Relaxed structures from a DFT study of these cases:
- an O vacancy near the interface of amorphous Al2O3 on amorphous In3GaZn2O8
- an O vacancy with added 2 F near the interface of amorphous Al2O3 on amorphous In3GaZn2O8

They can include metastable forms and reference structures, such as a clean host or a free molecule. Learned potentials proposed many of the starting structures, and made any amorphous part.

A periodic cell (Al52F2Ga10In30O157Zn20), relaxed in r2SCAN:
271
Lattice="11 0 0 0 11 0 0 0 26.1985" pbc="T T T"
O 7.541 9.466 0.248
O 0.343 10.065 0.207
In 8.244 3.511 0.391
In 2.553 3.738 0.635
O 5.549 7.152 0.63
Zn 6.946 0.232 0.816
Zn 3.613 0.334 0.783
O 9.234 5.175 0.999
Ga 5.731 5.259 1.045
In 3.474 7.445 1.097
In 9.4 9.11 1.079
O 5.978 3.187 1.153
O 1.326 7.729 1.163
O 3.854 5.21 1.413
In 0.092 6.032 1.418
Zn 0.047 2.426 1.621
O 9.182 2.236 1.707
O 3.281 9.665 1.731
O 3.297 2.04 1.908
Zn 1.347 9.719 1.95
O 1.046 3.972 2.271
O 5.847 0.107 2.426
O 9.437 7.49 2.403
O 0.867 0.791 2.55
O 8.846 10.53 2.553
O 6.533 5.62 2.748
Zn 8.463 5.723 2.702
In 5.33 2.119 2.792
O 3.947 7.253 3.159
Zn 4.119 5.184 3.414
Ga 10.323 0.101 3.484
Ga 2.336 1.549 3.458
Zn 8.865 2.739 3.524
O 0.562 6.509 3.607
O 0.23 9.44 3.605
In 4.293 9.454 3.556
O 7.162 1.973 3.926
O 9.445 4.51 4.005
Ga 10.187 7.735 4.111
In 7.268 10.7 4.132
O 3.545 0.372 4.248
O 4.711 3.527 4.202
O 6.157 8.921 4.207
In 0.65 4.432 4.311
Zn 2.307 7.12 4.26
In 6.419 6.879 4.549
O 10.052 1.512 4.583
O 2.651 5.293 4.819
O 1.778 2.582 4.878
O 8.54 7.131 5.003
O 2.934 8.719 5.184
Zn 1.174 9.501 5.336
O 8.846 10.163 5.549
In 6.319 2.881 5.619
O 6.861 4.994 5.673
O 10.849 8.105 5.887
Zn 4.311 0.52 6.006
O 6.341 0.498 5.95
In 8.965 4.994 6.052
In 3.152 3.898 6.186
O 5.14 6.9 6.226
O 0.114 4.84 6.302
In 9.184 1.044 6.447
Zn 1.182 1.6 6.508
O 4.517 2.378 6.604
O 8.144 2.95 6.723
In 8.876 8.411 6.829
O 1.163 10.667 6.82
Zn 0.391 6.568 7.049
In 3.868 8.223 7.068
Zn 5.868 5.479 7.303
O 10.619 2.002 7.501
O 4.303 10.277 7.524
O 9.369 6.436 7.637
O 2.131 2.84 7.726
O 1.786 7.757 7.84
In 6.449 10.75 7.947
O 7.152 8.72 7.96
O 4.178 4.726 8.062
Ga 0.919 9.464 8.161
O 8.374 0.521 8.331
In 4.002 2.556 8.694
In 7.813 2.773 8.82
O 10.174 9.161 8.769
O 5.967 1.717 8.86
O 6.831 4.838 8.911
In 0.39 3.048 9.079
Zn 8.648 5.611 9.233
O 4.357 8.016 9.184
O 9.459 3.874 9.673
In 3.946 10.114 9.691
Zn 2.303 7.525 9.802
O 1.819 9.684 9.76
In 6.537 8.168 9.894
O 3.294 1.057 9.988
In 4.848 5.204 10.041
In 9.322 0.067 10.109
O 6.021 10.204 10.127
O 10.879 1.36 10.341
Ga 10.165 8.061 10.326
O 1.851 3.762 10.369
O 8.503 7.218 10.386
Zn 1.515 0.453 10.63
O 0.547 6.919 10.58
O 4.623 3.248 10.693
Zn 5.998 1.611 10.837
O 8.011 1.662 10.782
O 3.223 6.31 11.041
O 6.028 6.516 11.175
O 9.878 9.529 11.495
Ga 2.994 2.785 11.569
In 9.239 2.929 11.833
In 1.428 5.328 11.817
F 3.405 9.249 11.777
Zn 7.918 6.353 12.102
O 2.062 1.331 12.287
O 10.84 4.017 12.377
In 4.478 7.359 12.376
O 5.596 1.339 12.64
O 7.95 4.512 12.57
O 6.045 8.665 12.732
O 2.928 4.125 12.836
Zn 5.621 10.487 12.975
O 9.984 1.404 13.276
Ga 9.916 8.992 13.288
O 8.641 7.626 13.417
Ga 0.805 1.437 13.59
O 0.617 8.385 13.702
In 2.43 9.504 13.77
F 3.92 10.873 13.89
O 0.899 5.693 13.958
O 3.377 7.595 14.044
Al 10.945 4.252 14.102
Ga 5.937 2.12 14.229
O 5.693 3.958 14.259
Al 7.566 4.26 14.282
Zn 3.822 4.435 14.413
O 7.735 2.481 14.55
In 7.101 8.479 14.58
O 1.181 10.976 14.639
O 0.923 2.914 14.692
O 6.603 10.505 14.726
O 9.431 9.916 14.825
Al 0.745 7.096 14.929
O 9.441 4.577 14.962
In 9.11 1.042 15.204
O 7.279 5.757 15.341
O 10.198 7.279 15.832
O 5.303 1.587 15.943
O 4.029 5.772 15.919
Al 3.581 7.625 15.913
O 5.585 7.693 15.949
O 2.878 9.306 15.874
Al 8.969 5.995 15.96
O 1.876 6.825 16.227
Al 6.2 0.077 16.32
O 3.017 3.511 16.259
Al 9.739 8.973 16.323
Al 1.72 10.552 16.319
Al 1.186 2.638 16.439
Al 5.757 5.858 16.381
O 10.366 2.081 16.649
O 8.063 8.44 16.627
Al 2.364 5.165 16.72
O 7.875 0.379 16.867
O 2.01 1.169 16.926
Al 4.549 2.861 16.96
O 0.21 9.76 17.016
O 0.655 4.281 17.069
O 5.732 4.188 17.215
Al 9.76 3.557 17.432
O 5.467 9.86 17.379
O 8.882 5.148 17.512
Al 6.512 8.284 17.491
O 8.023 2.888 17.865
O 3.833 7.755 17.892
O 6.607 6.413 17.964
Al 7.252 4.467 18.117
Al 4.045 9.429 18.334
O 2.552 10.302 18.298
Al 7.908 1.238 18.396
O 4.193 2.05 18.465
O 2.541 5.299 18.473
Al 2.53 1.169 18.748
Al 0.803 9.641 18.738
O 1.418 2.58 18.926
Al 2.682 6.966 18.97
Al 1.095 4.375 19.111
O 6.441 0.619 19.181
O 10.174 3.501 19.215
O 1.302 8.009 19.18
O 6.796 8.566 19.246
O 10.127 9.103 19.341
O 9.301 0.924 19.435
O 0.017 5.763 19.458
O 0.721 0.214 19.645
Al 10.867 1.873 19.619
Al 7.188 6.836 19.691
O 7.478 4.764 19.875
Al 10.639 7.448 19.934
Al 5.053 1.572 19.982
Al 9.412 5.053 19.982
O 8.897 6.822 20.051
O 4.504 9.394 20.143
Al 6.351 10.02 20.294
Al 9.468 10.383 20.309
O 3.336 0.924 20.433
O 3.398 6.807 20.57
O 1.805 4.354 20.941
O 5.901 6.423 20.869
O 5.893 2.865 20.972
O 7.942 10.226 21.083
Al 6.112 4.669 21.316
Al 4.795 7.802 21.293
O 5.548 0.394 21.406
O 0.39 1.925 21.359
Al 0.908 0.208 21.533
Al 3.763 10.511 21.495
O 0.13 7.432 21.647
O 2.045 9.849 21.579
O 9.814 4.649 21.659
Al 2.921 5.529 21.675
O 10.364 10.424 21.807
O 6.135 8.808 21.981
Al 1.359 3.12 22.117
O 4.343 4.598 22.216
Al 6.479 1.707 22.301
Al 1.674 8.173 22.41
Al 0.098 5.765 22.555
O 3.6 8.293 22.592
O 8.143 2.284 22.694
Al 7.527 9.579 22.666
O 7.158 4.861 22.829
O 1.873 6.331 22.846
O 2.748 2.423 23.02
Al 8.783 4.072 22.979
O 3.959 10.923 23.315
O 0.633 4.072 23.361
O 1 0.429 23.482
Al 4.125 3.416 23.519
O 8.931 8.886 23.503
Al 10.398 9.981 23.485
O 7.019 0.085 23.591
O 5.567 2.398 23.693
O 9.814 5.885 23.81
Al 2.639 0.877 23.91
O 0.709 8.807 23.881
O 4.964 6.428 24.1
Al 6.513 5.753 24.239
Al 4.108 7.902 24.215
Al 8.492 1.465 24.261
Al 9.209 7.366 24.447
Al 5.391 10.792 24.36
O 9.799 0.313 24.604
O 9.311 3.355 24.603
O 5.353 9.088 24.826
O 7.515 7.095 24.863
Al 0.03 3.873 24.977
O 3.987 3.39 25.302
Al 0.513 0.617 25.372
O 2.785 8.046 25.352
O 2.333 0.643 25.589
Al 5.662 2.582 25.596
O 6.561 4.589 25.572
Al 0.993 8.403 25.635
O 7.433 1.776 25.663
O 5.167 0.76 25.835
O 10.233 7.766 25.82
Al 6.514 8.202 25.837
O 0.434 2.347 25.864
O 0.999 4.966 25.978

A periodic cell (Al52F2Ga10In30O157Zn20), relaxed in r2SCAN:
271
Lattice="11 0 0 0 11 0 0 0 26.1985" pbc="T T T"
O 7.537 9.476 0.249
O 0.334 10.068 0.208
In 8.238 3.521 0.397
In 2.55 3.752 0.639
O 5.542 7.164 0.624
Zn 6.936 0.239 0.82
Zn 3.597 0.343 0.78
O 9.225 5.187 1.007
Ga 5.73 5.274 1.045
In 3.468 7.458 1.101
In 9.39 9.105 1.09
O 5.971 3.196 1.152
O 1.316 7.731 1.161
O 3.852 5.223 1.412
In 0.09 6.03 1.431
Zn 0.042 2.443 1.625
O 9.176 2.25 1.717
O 3.273 9.674 1.735
O 3.292 2.048 1.908
Zn 1.338 9.714 1.953
O 1.034 3.998 2.272
O 5.844 0.123 2.431
O 9.436 7.496 2.428
O 0.861 0.802 2.543
O 8.849 10.53 2.566
Zn 8.456 5.731 2.713
In 5.33 2.132 2.799
O 6.523 5.636 2.753
O 3.933 7.268 3.165
Zn 4.125 5.199 3.41
Ga 10.33 0.106 3.486
Ga 2.333 1.548 3.458
Zn 8.864 2.746 3.54
O 0.565 6.528 3.629
O 0.238 9.448 3.623
In 4.284 9.457 3.567
O 7.159 1.978 3.94
O 9.444 4.52 4.016
Ga 10.184 7.746 4.142
In 7.267 10.703 4.144
O 4.707 3.54 4.209
O 6.163 8.922 4.172
O 3.532 0.368 4.258
In 0.649 4.453 4.327
Zn 2.311 7.136 4.295
O 10.043 1.506 4.592
In 6.422 6.899 4.569
O 2.661 5.306 4.819
O 1.769 2.594 4.865
O 8.536 7.145 5.037
O 2.965 8.717 5.235
Zn 1.193 9.489 5.353
In 6.321 2.873 5.639
O 8.83 10.154 5.582
O 6.851 4.999 5.661
O 10.848 8.118 5.916
Zn 4.306 0.488 6.021
O 6.336 0.476 5.967
In 8.96 5.016 6.063
In 3.177 3.89 6.156
O 0.107 4.865 6.321
O 5.218 6.998 6.315
In 9.181 1.041 6.458
Zn 1.193 1.605 6.503
O 4.511 2.35 6.586
O 8.156 2.959 6.724
O 1.188 10.676 6.815
In 8.859 8.428 6.887
Zn 0.391 6.593 7.088
In 3.884 8.262 7.163
Zn 5.898 5.498 7.299
O 10.634 1.955 7.526
O 4.3 10.311 7.597
O 2.127 2.875 7.698
O 9.361 6.454 7.659
O 1.805 7.792 7.89
O 4.223 4.706 8.018
In 6.434 10.771 7.994
O 7.18 8.771 8.111
Ga 0.94 9.508 8.188
O 8.37 0.546 8.351
In 4.002 2.563 8.67
In 7.825 2.764 8.832
O 10.188 9.181 8.794
O 5.969 1.74 8.854
O 6.873 4.817 8.889
In 0.389 3.07 9.056
Zn 8.659 5.63 9.262
O 4.345 8.125 9.344
O 9.463 3.88 9.674
Zn 2.309 7.472 9.845
O 1.794 9.819 9.776
In 3.909 10.195 9.808
O 3.242 1.148 9.986
In 4.954 5.133 10.002
In 9.318 0.054 10.116
In 6.54 8.251 10.071
O 6.005 10.315 10.239
Ga 10.185 8.047 10.335
O 10.801 1.432 10.403
O 1.836 3.732 10.364
O 8.512 7.227 10.425
O 0.501 6.813 10.498
Zn 1.461 0.54 10.653
O 4.672 3.218 10.707
O 7.987 1.648 10.826
Zn 5.991 1.613 10.875
O 3.277 6.095 10.909
O 6.06 6.451 11.174
Ga 3.021 2.792 11.544
O 9.886 9.515 11.513
In 9.301 2.896 11.806
In 1.428 5.298 11.798
F 2.464 8.316 11.774
Zn 7.928 6.309 12.106
F 3.751 10.258 12.214
O 2.058 1.392 12.293
In 4.398 7.269 12.259
O 10.848 4.023 12.418
O 7.99 4.477 12.588
O 6.03 8.599 12.576
O 5.462 1.318 12.699
O 2.922 4.117 12.843
Zn 5.689 10.456 12.803
O 10.013 1.399 13.308
Ga 9.885 8.989 13.305
O 8.609 7.619 13.435
Ga 0.836 1.452 13.607
In 2.42 9.385 13.649
O 0.551 8.384 13.817
O 0.917 5.682 14.005
O 3.518 7.568 14.041
Al 10.957 4.244 14.142
Ga 5.918 2.132 14.233
O 5.7 3.966 14.267
Al 7.579 4.237 14.289
Zn 3.833 4.475 14.391
In 7.013 8.414 14.529
O 1.347 10.954 14.546
O 7.718 2.453 14.556
O 0.914 2.896 14.746
O 6.384 10.394 14.679
O 9.405 9.947 14.824
O 9.444 4.541 15.02
Al 0.707 7.073 14.982
In 9.144 1.073 15.223
O 7.278 5.734 15.353
O 3.027 9.365 15.737
O 5.25 1.56 15.92
O 4.031 5.756 15.928
O 10.177 7.251 15.887
Al 3.631 7.631 15.887
Al 8.95 5.98 15.992
O 5.596 7.664 15.961
O 1.907 6.874 16.226
Al 6.153 0.044 16.279
O 3 3.513 16.289
Al 9.731 8.97 16.299
Al 1.796 10.526 16.251
Al 5.756 5.83 16.395
Al 1.21 2.643 16.502
O 8.051 8.45 16.6
O 10.379 2.063 16.703
Al 2.366 5.185 16.707
O 7.824 0.384 16.805
O 2.031 1.138 16.885
O 0.259 9.732 16.937
Al 4.529 2.847 16.959
O 0.637 4.314 17.056
O 5.726 4.162 17.226
Al 9.76 3.569 17.42
O 5.481 9.845 17.389
Al 6.528 8.275 17.488
O 8.868 5.147 17.55
O 8.024 2.876 17.853
O 3.837 7.755 17.876
O 6.601 6.399 17.971
Al 7.243 4.444 18.133
O 2.574 10.264 18.234
Al 4.071 9.413 18.348
Al 7.896 1.218 18.357
O 4.189 2.019 18.456
O 2.536 5.306 18.462
Al 2.52 1.132 18.72
Al 0.811 9.63 18.672
O 1.415 2.579 18.827
Al 2.684 6.97 18.957
Al 1.089 4.38 19.09
O 6.447 0.609 19.179
O 10.18 3.499 19.205
O 1.302 8.009 19.161
O 6.802 8.558 19.246
O 10.128 9.106 19.284
O 9.308 0.893 19.381
O 0.016 5.765 19.454
O 0.764 0.216 19.572
Al 10.868 1.86 19.553
Al 7.184 6.827 19.694
O 7.473 4.754 19.885
Al 10.639 7.452 19.913
Al 5.049 1.56 19.976
Al 9.41 5.053 19.966
O 8.896 6.824 20.04
O 4.508 9.383 20.145
Al 6.353 10.012 20.294
Al 9.455 10.364 20.277
O 3.323 0.903 20.417
O 3.397 6.806 20.56
O 1.809 4.331 20.911
O 5.898 6.416 20.872
O 5.881 2.857 20.968
O 7.943 10.227 21.08
O 0.41 1.915 21.294
Al 6.104 4.661 21.32
Al 4.795 7.792 21.301
O 5.54 0.387 21.399
Al 0.926 0.202 21.474
Al 3.764 10.502 21.493
O 9.805 4.653 21.648
O 0.123 7.442 21.629
O 2.049 9.837 21.558
Al 2.912 5.518 21.652
O 10.383 10.418 21.755
O 6.138 8.805 21.978
Al 1.345 3.111 22.097
O 4.333 4.594 22.211
Al 6.472 1.702 22.302
Al 1.669 8.168 22.398
Al 0.082 5.771 22.539
O 3.595 8.289 22.591
O 8.137 2.289 22.689
Al 7.525 9.585 22.667
O 7.15 4.862 22.83
O 1.86 6.32 22.819
O 2.735 2.421 23.01
Al 8.777 4.078 22.972
O 0.615 4.06 23.341
O 3.949 10.922 23.308
Al 10.418 10.007 23.45
O 0.986 0.423 23.451
Al 4.112 3.413 23.516
O 8.944 8.908 23.487
O 7.004 0.092 23.583
O 5.557 2.398 23.69
O 9.806 5.9 23.796
Al 2.62 0.871 23.893
O 0.707 8.808 23.87
O 4.961 6.434 24.091
Al 6.512 5.764 24.237
Al 4.102 7.905 24.218
Al 8.494 1.485 24.262
Al 9.209 7.386 24.435
Al 5.38 10.8 24.358
O 9.798 0.326 24.584
O 9.304 3.363 24.599
O 7.511 7.116 24.848
O 5.345 9.096 24.824
Al 0.03 3.87 24.968
O 3.979 3.396 25.299
Al 0.5 0.617 25.374
O 2.776 8.047 25.351
O 2.321 0.639 25.573
Al 5.654 2.586 25.597
O 6.561 4.606 25.576
Al 0.981 8.408 25.631
O 7.428 1.784 25.662
O 5.158 0.766 25.834
O 10.223 7.773 25.819
Al 6.51 8.214 25.834
O 0.422 2.346 25.863
O 0.992 4.965 25.97

A periodic cell (Al52F2Ga10In30O157Zn20), relaxed in r2SCAN:
271
Lattice="11 0 0 0 11 0 0 0 26.1985" pbc="T T T"
O 7.545 9.479 0.245
O 0.33 10.075 0.204
In 8.24 3.507 0.413
In 2.559 3.751 0.638
O 5.551 7.17 0.626
Zn 6.925 0.237 0.803
Zn 3.595 0.343 0.761
O 9.23 5.169 1.013
Ga 5.738 5.279 1.045
In 3.469 7.454 1.088
O 1.317 7.738 1.146
In 9.396 9.106 1.087
O 5.984 3.189 1.154
O 3.862 5.218 1.413
In 0.089 6.035 1.402
Zn 0.047 2.421 1.619
O 9.182 2.223 1.727
O 3.275 9.678 1.724
O 3.3 2.035 1.904
Zn 1.341 9.715 1.948
O 1.047 3.972 2.254
O 5.86 0.097 2.433
O 9.448 7.48 2.404
O 0.866 0.796 2.57
O 8.864 10.499 2.604
Zn 8.473 5.702 2.727
In 5.339 2.11 2.795
O 6.535 5.63 2.756
O 3.947 7.266 3.146
Zn 4.147 5.187 3.417
Ga 10.344 0.092 3.518
Ga 2.356 1.538 3.463
In 4.313 9.458 3.54
Zn 8.886 2.685 3.565
O 0.579 6.501 3.589
O 0.252 9.431 3.62
O 7.16 1.948 3.946
O 9.451 4.474 4.016
Ga 10.2 7.718 4.116
O 4.718 3.518 4.208
O 6.167 8.925 4.227
In 7.291 10.692 4.175
O 3.583 0.378 4.257
In 0.662 4.435 4.297
Zn 2.321 7.122 4.263
In 6.452 6.882 4.568
O 10.014 1.447 4.668
O 2.67 5.291 4.812
O 1.772 2.573 4.87
O 8.558 7.109 5.011
O 2.971 8.717 5.193
Zn 1.198 9.476 5.349
In 6.327 2.852 5.643
O 6.878 4.957 5.68
O 8.822 10.121 5.654
O 10.877 8.069 5.876
Zn 4.344 0.489 6.027
O 6.386 0.498 6.023
In 8.979 4.938 6.07
In 3.145 3.878 6.173
O 0.13 4.817 6.293
O 5.187 6.901 6.251
Zn 1.171 1.587 6.502
In 9.153 0.969 6.58
O 4.511 2.356 6.608
O 8.132 2.902 6.795
O 1.215 10.648 6.833
In 8.902 8.364 6.888
Zn 0.403 6.542 7.049
In 3.896 8.216 7.082
Zn 5.883 5.45 7.301
O 10.625 1.959 7.523
O 9.353 6.369 7.64
O 4.338 10.271 7.57
O 2.107 2.85 7.721
O 1.83 7.716 7.823
O 7.15 8.731 8.009
In 6.472 10.762 8.037
O 4.178 4.709 8.05
Ga 0.933 9.419 8.148
O 8.383 0.511 8.569
In 3.967 2.531 8.683
O 10.222 8.968 8.662
O 5.915 1.686 8.944
In 7.777 2.777 8.891
O 6.822 4.837 8.934
In 0.343 2.997 9.109
O 4.337 8.002 9.214
Zn 8.646 5.622 9.276
O 9.456 3.893 9.726
In 3.901 10.145 9.71
Zn 2.302 7.459 9.778
O 1.815 9.644 9.77
In 6.521 8.123 9.894
O 3.161 1.081 9.986
In 4.825 5.213 10.012
Ga 10.227 8.036 10.298
O 5.945 10.134 10.274
O 1.762 3.712 10.415
O 8.527 7.239 10.431
In 9.101 0.139 10.532
O 10.755 1.374 10.452
Zn 1.364 0.376 10.648
O 0.569 6.835 10.571
O 4.55 3.274 10.694
O 7.851 1.91 10.914
Zn 5.894 1.834 10.972
O 3.215 6.276 11.068
O 6.025 6.479 11.17
Ga 2.924 2.692 11.539
O 10.23 9.504 11.466
In 9.236 3.051 11.896
In 1.416 5.293 11.865
F 3.465 9.4 11.892
Zn 7.898 6.425 12.166
F 7.995 10.473 12.22
O 2.057 1.207 12.308
In 4.472 7.313 12.381
O 10.787 4.129 12.537
Zn 5.991 10.424 12.478
O 5.251 1.171 12.654
O 7.933 4.593 12.689
O 2.855 4.019 12.831
O 6.027 8.556 12.789
Ga 9.903 9.033 13.244
O 10.011 1.457 13.306
O 8.639 7.677 13.462
Ga 0.825 1.435 13.618
In 2.393 9.458 13.722
O 0.582 8.366 13.77
O 3.335 7.587 14.013
O 1.003 5.64 14.131
Ga 5.871 1.879 14.222
O 5.558 3.763 14.217
Al 0.001 4.229 14.269
Al 7.312 4.166 14.269
Zn 3.724 4.313 14.431
O 7.66 2.411 14.468
In 7.109 8.631 14.58
O 1.304 10.96 14.614
O 6.413 10.611 14.674
O 0.981 2.858 14.761
O 9.428 9.95 14.817
Al 0.729 7.094 14.996
In 9.124 1.085 15.211
O 9.567 4.431 15.295
O 7.255 5.621 15.373
O 3.08 9.416 15.749
O 4.021 5.79 15.865
O 10.164 7.25 15.864
Al 3.628 7.659 15.877
O 5.612 7.696 15.922
O 5.235 1.568 15.989
Al 8.934 5.962 16.003
Al 6.17 0.088 16.339
O 3.018 3.544 16.286
O 1.908 6.949 16.275
Al 9.756 8.975 16.294
Al 1.825 10.539 16.314
Al 5.73 5.873 16.398
Al 1.229 2.641 16.543
O 8.057 8.494 16.604
O 10.403 2.058 16.705
Al 2.363 5.229 16.688
O 7.857 0.399 16.827
O 2.089 1.156 16.894
O 0.281 9.725 16.945
Al 4.534 2.88 16.982
O 0.678 4.346 17.029
O 5.699 4.211 17.238
Al 9.763 3.646 17.264
O 5.49 9.854 17.392
Al 6.524 8.289 17.486
O 8.862 5.229 17.617
O 8.02 2.922 17.768
O 3.856 7.769 17.87
O 6.585 6.444 17.96
Al 7.239 4.476 18.118
O 2.578 10.271 18.232
Al 7.912 1.282 18.349
Al 4.078 9.425 18.348
O 2.549 5.329 18.445
O 4.183 2.071 18.486
Al 2.528 1.157 18.733
Al 0.811 9.647 18.687
O 1.421 2.608 18.781
Al 2.685 6.991 18.944
O 10.186 3.538 19.116
Al 1.083 4.409 19.054
O 6.451 0.657 19.157
O 1.31 8.035 19.178
O 6.805 8.585 19.244
O 10.127 9.136 19.284
O 9.303 0.939 19.385
O 0.03 5.801 19.436
O 0.769 0.251 19.544
Al 10.86 1.905 19.503
Al 7.184 6.85 19.691
O 7.454 4.773 19.87
Al 9.412 5.072 19.892
Al 10.632 7.477 19.91
Al 5.053 1.592 19.983
O 8.895 6.845 20.027
O 4.508 9.406 20.139
Al 6.355 10.043 20.282
Al 9.449 10.402 20.266
O 3.316 0.924 20.424
O 3.403 6.826 20.547
O 1.811 4.349 20.888
O 5.903 6.441 20.872
O 5.887 2.877 20.978
O 7.941 10.256 21.071
O 0.412 1.948 21.252
Al 6.112 4.682 21.312
Al 4.796 7.812 21.293
O 5.542 0.408 21.384
Al 0.927 0.236 21.451
O 2.043 9.859 21.543
Al 3.762 10.518 21.487
O 9.804 4.671 21.594
Al 2.913 5.534 21.632
O 0.108 7.472 21.627
O 10.384 10.45 21.738
O 6.133 8.829 21.973
Al 1.343 3.134 22.075
O 4.333 4.617 22.204
Al 6.484 1.716 22.305
Al 1.664 8.188 22.383
Al 0.07 5.785 22.497
O 3.592 8.306 22.583
O 8.147 2.314 22.683
Al 7.523 9.607 22.656
O 7.153 4.88 22.826
O 1.849 6.335 22.792
O 2.733 2.451 23.002
Al 8.797 4.125 22.955
O 0.595 4.072 23.32
O 3.95 10.942 23.297
O 0.987 0.457 23.427
Al 10.415 10.024 23.427
Al 4.116 3.434 23.509
O 8.943 8.923 23.471
O 6.995 0.109 23.567
O 5.559 2.416 23.688
O 9.775 5.903 23.749
Al 2.621 0.895 23.876
O 0.71 8.836 23.859
O 4.962 6.445 24.098
Al 6.513 5.77 24.236
Al 4.103 7.918 24.208
Al 8.523 1.533 24.256
Al 5.381 10.812 24.347
Al 9.205 7.395 24.41
O 9.803 0.34 24.569
O 9.309 3.375 24.595
O 7.513 7.124 24.843
O 5.344 9.108 24.823
Al 0.039 3.862 24.957
O 3.98 3.401 25.295
O 2.776 8.052 25.341
Al 0.503 0.618 25.356
O 2.321 0.636 25.554
Al 5.661 2.598 25.589
O 6.561 4.609 25.577
Al 0.982 8.418 25.617
O 7.437 1.79 25.652
O 5.164 0.773 25.829
O 10.227 7.771 25.796
Al 6.512 8.221 25.828
O 0.426 2.343 25.856
O 0.997 4.964 25.956
